Orthorhombic CuZnAlP2 from first principles

This crystal was built from CuPbAlAs2 (Pmmm; itself a randomly generated crystal) by replacing Pb by Zn, then replacing As by P.

How was it computed?
PBE: plane-wave DFT (Quantum ESPRESSO), gave the structure
MACE-MPA-0: machine-learned potential, relaxed for itself
r2SCAN: meta-GGA DFT (our DFT code), relaxed for itself

Computing times, on virtual CPUs of a shared Intel Xeon (Granite Rapids) server
Method | k-points | One run
PBE (Quantum ESPRESSO) | 9×9×5 | 70 s on 4 CPUs
r2SCAN (our DFT code) | 9×9×5 | not given
MACE-MPA-0 | n/a | under 1 s on 1 CPU
One run is the wall time to compute the 5-atom cell from scratch, at fixed geometry with those k-points, plus any analysis of its bands, orbitals and charges, which differs between methods.

A machine-learned potential finds that this structure, once disturbed, distorts and gains at least 128 meV per atom. The density of states is a broadened average over interpolated bands, and can be 20% or more from the value at the Fermi level itself. The formation energy's elemental references include orthorhombic P.

Where are the atoms?
data_CuZnAlP2
_symmetry_space_group_name_H-M 'Pmmm'
_symmetry_Int_Tables_number 47
_cell_length_a 3.562
_cell_length_b 3.807
_cell_length_c 6.7
_cell_angle_alpha 90
_cell_angle_beta 90
_cell_angle_gamma 90
loop_
_atom_site_label
_atom_site_fract_x
_atom_site_fract_y
_atom_site_fract_z
Al1 0.5 0.5 0
Cu1 0.5 0.5 0.5
P1 0 0.5 0.2552
Zn1 0 0 0.5

What is known of its stability?
At 0 K, local-orbital PBE+D3(BJ) in the program CP2K finds it unstable, with imaginary vibration at the zone centre (down to 120i cm⁻¹). In PBE it is unstable against its elements.

What does the calculation predict?
Property | Method and value
Formation energy (eV/atom) | PBE gives 0.099, MACE-MPA-0 gives 0.102, r2SCAN gives 0.093
Volume per atom (Å³) | PBE gives 18.17, MACE-MPA-0 gives 18.54, r2SCAN gives 17.76
Density of states at E_F (states/eV per atom) | PBE gives 0.40, r2SCAN gives 0.38
Highest phonon at Γ (cm⁻¹) | MACE-MPA-0 gives 330

It has no band gap in PBE.